Relaxed surfaces of Ba3GeO (P42/nmc)

Miller indices refer to the conventional cell with roughly a = 10.7 Å, c = 10.7 Å. A slab's termination, or an adsorbate's site, needn't be the most stable one. Unless it was free, the lattice is the bulk crystal's, which may come from another functional.

A (301) slab (96 Ba, 32 Ge and 32 O atoms), relaxed in r2SCAN+rVV10 with the first 68 atoms held:
160
Lattice="10.678 0 0 0 33.7884 0 0 0 29.3077" pbc="T T F"
Ba 0.492 4.447 12.195
Ba 4.846 4.447 12.195
Ba 0.452 21.39 12.211
Ba 4.887 21.39 12.211
Ba 5.599 12.59 12.368
Ba 10.418 12.59 12.368
Ba 2.669 15.079 12.446
Ba 0.26 29.485 12.368
Ba 5.079 29.485 12.368
Ba 2.669 32.478 12.572
Ge 8.008 23.491 12.911
Ge 8.008 6.76 12.965
Ge 2.669 6.923 13.02
O 0 15.207 12.965
O 5.339 15.207 12.965
Ge 2.669 23.654 12.965
O 0 32.101 12.965
O 5.339 32.101 12.965
Ba 8.008 31.724 13.359
Ba 8.008 15.335 13.485
Ba 5.599 0.929 13.563
Ba 10.418 0.929 13.563
Ba 0.26 17.824 13.563
Ba 5.079 17.824 13.563
Ba 5.791 9.024 13.719
Ba 10.226 9.024 13.719
Ba 5.831 25.967 13.736
Ba 10.185 25.967 13.736
Ba 8.008 20.21 14.113
Ba 8.008 3.795 14.315
Ge 8.008 28.56 14.6
O 0 3.382 14.654
O 5.339 3.382 14.654
Ge 8.008 11.829 14.654
Ge 2.669 11.992 14.708
O 0 20.276 14.654
O 5.339 20.276 14.654
Ge 2.669 28.723 14.654
Ba 2.669 2.968 14.993
Ba 2.669 20.342 15.195
Ba 0.492 14.585 15.572
Ba 4.846 14.585 15.572
Ba 0.452 31.528 15.588
Ba 4.887 31.528 15.588
Ba 0.26 5.834 15.744
Ba 5.079 5.834 15.744
Ba 5.599 22.728 15.744
Ba 10.418 22.728 15.744
Ba 2.669 25.217 15.823
Ba 2.669 8.828 15.949
Ge 2.669 0.004 16.342
O 0 8.451 16.342
O 5.339 8.451 16.342
Ge 8.008 16.898 16.342
O 0 25.345 16.342
O 5.339 25.345 16.342
Ge 8.008 33.629 16.288
Ge 2.669 17.061 16.397
Ba 8.008 8.074 16.736
Ba 5.599 11.067 16.94
Ba 10.418 11.067 16.94
Ba 8.008 25.473 16.861
Ba 0.26 27.962 16.94
Ba 5.079 27.962 16.94
Ba 5.831 2.317 17.113
Ba 10.185 2.317 17.113
Ba 5.791 19.162 17.096
Ba 10.226 19.162 17.096
Ba 2.867 16.091 7.918
Ba 2.899 32.882 7.858
O 4.937 16.877 8.32
O 4.91 33.751 8.348
Ge 2.689 8.717 8.537
Ge 2.698 25.602 8.537
Ba 2.793 5.365 8.731
Ba 0.395 11.322 8.717
Ba 4.915 11.333 8.734
Ba 0.39 28.235 8.772
Ba 4.927 28.244 8.785
Ba 2.775 22.257 8.915
Ba 5.208 2.261 9.103
Ba 5.305 19.154 9.07
Ba 0.036 19.451 9.135
Ba 0.052 2.573 9.151
O 0.082 4.944 9.677
O 5.221 5.036 9.71
O 0.067 21.832 9.683
O 5.267 21.931 9.718
Ge 2.638 13.396 9.813
Ba 7.909 5.075 10.001
Ge 8.117 13.159 10.022
Ba 7.933 21.853 10.008
Ge 2.655 30.358 9.98
Ba 0.105 24.513 10.149
Ge 8.168 30.139 10.064
Ba 5.965 15.654 10.179
Ba 5.296 24.578 10.162
Ba 5.962 32.546 10.206
Ba 0.296 7.592 10.313
Ba 10.193 15.652 10.323
Ba 10.243 32.537 10.325
Ba 5.049 7.658 10.381
Ba 8.021 10.106 10.871
Ge 8.049 1.869 11.225
O 10.643 10.108 11.216
O 5.379 10.167 11.218
Ge 2.595 18.63 11.181
Ge 8.103 18.581 11.181
O 0.004 26.99 11.206
O 5.351 27.047 11.203
Ba 8.023 27.282 11.205
Ge 2.575 1.838 11.314
Ba 2.663 26.792 11.647
Ba 2.65 10.282 11.694
Ba 7.989 30.27 17.613
Ba 8.002 13.76 17.661
Ge 7.914 4.925 17.994
Ge 2.71 4.894 18.083
Ba 2.684 13.27 18.102
O 0.012 13.505 18.105
O 5.343 13.562 18.102
Ge 7.934 21.922 18.126
Ge 2.764 21.97 18.127
O 0.04 30.385 18.09
O 5.304 30.443 18.091
Ba 2.682 30.446 18.437
Ba 10.388 32.894 18.926
Ba 4.904 8.015 18.983
Ba 4.854 24.9 18.985
Ba 5.635 32.96 18.994
Ba 0.623 8.006 19.101
Ba 10.635 15.974 19.145
Ba 0.626 24.898 19.129
Ge 2.829 10.412 19.244
Ba 5.444 16.039 19.158
Ba 2.57 1.689 19.306
Ge 7.994 10.194 19.328
Ba 2.595 18.699 19.3
Ge 2.778 27.392 19.286
Ge 7.977 27.156 19.495
O 10.56 1.727 19.598
O 5.421 1.82 19.631
O 10.606 18.621 19.589
O 5.406 18.72 19.625
Ba 5.391 4.191 20.157
Ba 10.547 4.503 20.204
Ba 5.375 21.101 20.172
Ba 10.644 21.398 20.238
Ba 8.114 18.295 20.393
Ba 5.729 12.317 20.536
Ba 10.266 12.308 20.523
Ba 8.132 1.399 20.576
Ba 5.734 29.23 20.591
Ba 10.254 29.219 20.574
Ge 8.037 14.95 20.771
Ge 8.028 31.835 20.771
O 10.249 6.801 20.959
O 10.276 23.675 20.987
Ba 8.238 7.67 21.449
Ba 8.206 24.461 21.389

A (210) slab (72 Ba, 24 Ge and 24 O atoms), relaxed in r2SCAN+rVV10 with the first 57 atoms held:
120
Lattice="10.6856 0 0 0 23.8767 0 0 0 30.7131" pbc="T T F"
Ge 2.671 1.194 12.271
Ge 8.014 1.194 12.271
Ge 2.843 13.132 12.271
Ge 8.186 13.132 12.271
Ba 5.628 7.365 12.675
Ba 10.452 19.322 12.711
Ba 2.671 16.83 13.116
Ba 5.576 11.185 13.244
Ba 8.014 4.427 13.349
Ba 0.285 23.087 13.262
O 0 4.775 13.465
O 5.343 4.775 13.465
O 0 16.714 13.465
O 5.343 16.714 13.465
Ba 2.671 5.124 13.581
Ba 10.4 10.34 13.667
Ba 5.11 22.242 13.685
Ba 8.014 16.598 13.813
Ba 0.233 14.106 14.218
Ba 5.058 2.185 14.254
Ge 2.671 8.357 14.659
Ge 8.014 8.357 14.659
Ge 2.5 20.295 14.659
Ge 7.843 20.295 14.659
Ba 0.233 2.608 15.099
Ba 5.058 14.528 15.063
Ba 8.014 0.116 15.504
Ba 5.11 18.348 15.632
Ba 10.4 6.374 15.65
Ba 2.671 11.59 15.736
O 0 0 15.852
O 5.343 0 15.852
O 0 11.938 15.852
O 5.343 11.938 15.852
Ba 8.014 12.287 15.969
Ba 5.576 5.529 16.073
Ba 0.285 17.503 16.055
Ba 2.671 23.761 16.201
Ba 5.628 9.348 16.642
Ba 10.452 21.269 16.606
Ge 2.843 3.582 17.046
Ge 8.186 3.582 17.046
Ge 2.671 15.52 17.046
Ge 8.014 15.52 17.046
Ba 10.452 9.771 17.487
Ba 5.628 21.691 17.451
Ba 2.671 7.279 17.892
Ba 5.576 1.634 18.02
Ba 0.285 13.537 18.038
Ba 8.014 18.753 18.124
O 0 7.163 18.24
O 5.343 7.163 18.24
O 0 19.101 18.24
O 5.343 19.101 18.24
Ba 10.4 0.789 18.442
Ba 2.671 19.45 18.356
Ba 5.11 12.692 18.46
Ba 10.584 5.246 8.198
Ba 5.328 17.158 8.175
Ba 2.881 2.781 8.438
Ba 8.256 14.509 8.551
Ba 2.451 14.759 8.743
O 0.057 2.714 8.831
Ba 5.191 7.627 8.842
O 5.319 14.628 8.841
Ba 10.562 19.586 8.837
Ba 7.76 2.699 8.858
O 5.266 2.332 9.024
O 10.674 14.244 9.03
Ba 0.068 0.112 9.43
Ba 5.17 12.028 9.434
Ge 2.561 5.913 10.033
Ge 7.995 17.805 9.967
Ge 2.608 17.875 9.973
Ge 7.878 5.927 10.05
Ba 5.177 0.139 10.278
Ba 0.181 12.087 10.327
Ba 8.105 9.472 10.639
O 5.376 9.458 10.778
O 10.67 21.403 10.806
Ba 2.721 21.128 10.92
Ba 5.126 4.023 10.956
Ba 10.468 15.946 10.952
Ba 7.96 21.623 11.179
Ba 2.632 9.346 11.293
O 10.643 9.576 11.256
O 5.322 21.52 11.268
Ba 0.229 3.209 11.364
Ba 5.581 15.124 11.364
Ba 10.532 7.009 11.841
Ba 5.582 18.951 11.824
Ba 7.976 7.117 18.502
Ba 0.135 4.64 18.926
Ba 5.166 16.557 18.945
Ge 2.446 10.771 19.343
Ge 7.883 10.789 19.267
Ge 2.765 22.742 19.342
Ge 7.945 22.727 19.421
Ba 5.306 4.852 20.143
Ba 0.099 16.769 20.12
Ba 2.593 2.27 20.333
Ba 7.901 14.324 20.309
O 5.365 2.135 20.514
O 0.009 14.036 20.526
O 0.027 2.626 20.616
Ba 5.04 8.711 20.561
O 5.299 14.539 20.628
Ba 10.403 20.608 20.573
Ba 8.136 2.471 20.669
Ba 0.161 7.948 20.824
Ba 2.763 14.208 20.835
Ba 5.47 19.886 20.837
Ge 2.5 5.834 21.158
Ge 7.863 17.707 21.214
Ba 10.466 11.744 21.271
Ge 2.978 17.685 21.285
Ba 5.333 23.727 21.311
Ge 8.319 5.721 21.37
Ba 0.185 4.155 22.674
Ba 5.488 16.105 22.674

A (310) slab (96 Ba, 32 Ge and 32 O atoms), relaxed in r2SCAN+rVV10 with the first 60 atoms held:
160
Lattice="10.6856 0 0 0 33.7667 0 0 0 29.3067" pbc="T T F"
Ba 8.014 15.031 12.306
Ba 2.671 31.914 12.306
Ba 0.233 12.507 12.355
Ba 10.452 29.39 12.355
Ba 10.4 4.65 12.679
Ba 0.285 21.533 12.679
Ba 5.576 3.754 12.978
Ba 5.11 20.637 12.978
Ba 5.058 12.806 13.251
Ba 5.628 29.689 13.251
Ba 2.671 9.802 13.502
Ba 8.014 26.685 13.502
Ge 2.843 1.688 13.666
Ge 8.186 1.688 13.666
O 0 10.13 13.666
O 5.343 10.13 13.666
Ge 2.5 18.572 13.666
Ge 7.843 18.572 13.666
O 0 27.013 13.666
O 5.343 27.013 13.666
Ba 8.014 10.459 13.83
Ba 2.671 27.342 13.83
Ba 5.628 7.455 14.081
Ba 5.058 24.338 14.081
Ba 5.11 16.506 14.355
Ba 5.576 33.39 14.355
Ba 0.285 15.61 14.653
Ba 10.4 32.494 14.653
Ba 2.671 5.229 15.026
Ba 10.452 7.753 14.978
Ba 8.014 22.113 15.026
Ba 0.233 24.637 14.978
O 0 5.065 15.355
O 5.343 5.065 15.355
Ge 2.671 13.507 15.355
Ge 8.014 13.507 15.355
O 0 21.948 15.355
O 5.343 21.948 15.355
Ge 2.671 30.39 15.355
Ge 8.014 30.39 15.355
Ba 0.233 2.377 15.731
Ba 8.014 4.901 15.683
Ba 10.452 19.26 15.731
Ba 2.671 21.784 15.683
Ba 0.285 11.403 16.056
Ba 10.4 28.287 16.056
Ba 5.11 10.507 16.354
Ba 5.576 27.39 16.354
Ba 5.058 2.676 16.628
Ba 5.628 19.559 16.628
Ba 8.014 16.555 16.879
Ba 2.671 33.438 16.879
O 0 0 17.043
O 5.343 0 17.043
Ge 2.5 8.442 17.043
Ge 7.843 8.442 17.043
O 0 16.883 17.043
O 5.343 16.883 17.043
Ge 2.843 25.325 17.043
Ge 8.186 25.325 17.043
Ba 0.181 1.964 7.888
Ba 0.151 11.045 8.308
Ba 10.525 27.914 8.276
Ba 7.832 8.682 8.527
Ba 2.843 25.572 8.545
O 10.642 25.522 8.746
O 0.026 8.633 8.762
Ba 2.951 8.741 8.794
Ba 7.717 25.62 8.792
O 5.418 8.306 8.947
O 5.257 25.199 8.945
Ge 8.436 0.166 9.076
Ba 0.146 5.989 9.185
Ge 2.494 16.796 9.169
Ba 10.54 22.841 9.237
Ge 2.415 0.055 9.256
Ba 10.498 14.774 9.258
Ba 0.149 31.608 9.26
Ba 5.566 14.038 9.429
Ge 8.063 16.796 9.442
Ba 4.978 30.766 9.401
Ba 5.313 5.934 9.853
Ba 2.592 20.003 9.889
Ba 5.328 22.835 9.935
O 0.032 3.513 10.112
Ba 5.33 0.71 10.224
Ba 8.022 3.183 10.253
Ge 8.285 11.71 10.311
Ge 2.393 28.601 10.291
Ge 2.727 11.676 10.398
Ba 8.009 20.051 10.428
O 0.013 20.563 10.363
Ge 7.944 28.585 10.365
O 5.372 3.342 10.484
O 5.25 20.268 10.469
Ba 2.718 3.227 10.625
Ba 5.293 17.609 10.562
Ba 5.571 9.873 10.988
Ba 5.113 26.746 11
Ba 10.458 8.91 11.34
Ba 0.202 25.813 11.334
Ba 10.656 17.82 11.378
Ba 0.078 0.865 11.58
O 5.311 31.89 11.72
Ba 7.952 32.085 11.68
Ge 2.579 6.721 11.816
Ge 7.98 6.727 11.761
Ba 2.673 15.172 11.8
Ge 8.078 23.621 11.808
Ge 2.696 23.697 11.788
O 5.333 15.04 11.886
O 0.017 15.107 11.988
O 10.654 31.982 11.958
Ba 8.057 0.276 17.238
Ba 2.655 17.296 17.248
Ba 5.122 14.244 17.454
Ba 5.491 31.12 17.453
Ba 5.148 6.365 17.683
Ba 5.562 23.235 17.676
Ba 0.188 5.288 18.027
Ba 0.28 14.473 17.989
Ba 10.482 22.102 18.048
Ba 8.006 11.984 18.421
O 10.652 28.659 18.537
Ba 2.635 28.868 18.482
Ba 10.567 31.306 18.565
Ge 7.901 3.463 18.688
Ge 2.802 20.337 18.705
Ge 2.803 3.499 18.826
Ba 2.717 11.704 18.927
O 0.028 11.936 18.919
Ge 7.873 20.255 18.879
O 5.345 28.536 18.946
O 5.373 11.725 18.977
Ba 0.123 26.064 19.044
Ba 8.05 28.747 19.026
Ba 10.489 9.189 19.095
Ba 0.42 1.139 19.639
Ba 5.26 0.439 19.749
Ba 10.302 17.923 19.704
Ba 5.5 17.208 19.781
Ge 2.842 32.025 19.808
Ge 8.07 15.025 19.916
Ge 7.632 31.936 19.89
O 0.016 6.88 20.029
Ge 2.815 14.92 19.979
O 10.662 23.714 20.021
Ba 5.182 26.129 19.993
Ba 5.632 9.214 20.093
Ba 2.44 23.317 20.232
O 5.369 23.477 20.246
Ba 8.275 6.368 20.325
O 5.376 6.632 20.266
Ba 2.439 6.682 20.467
Ba 8.254 23.455 20.497
Ba 5.357 4.193 20.736
Ba 5.304 21.061 20.76
Ba 10.586 13.215 21.219
Ba 5.5 13.278 21.171
Ba 5.153 30.234 21.175
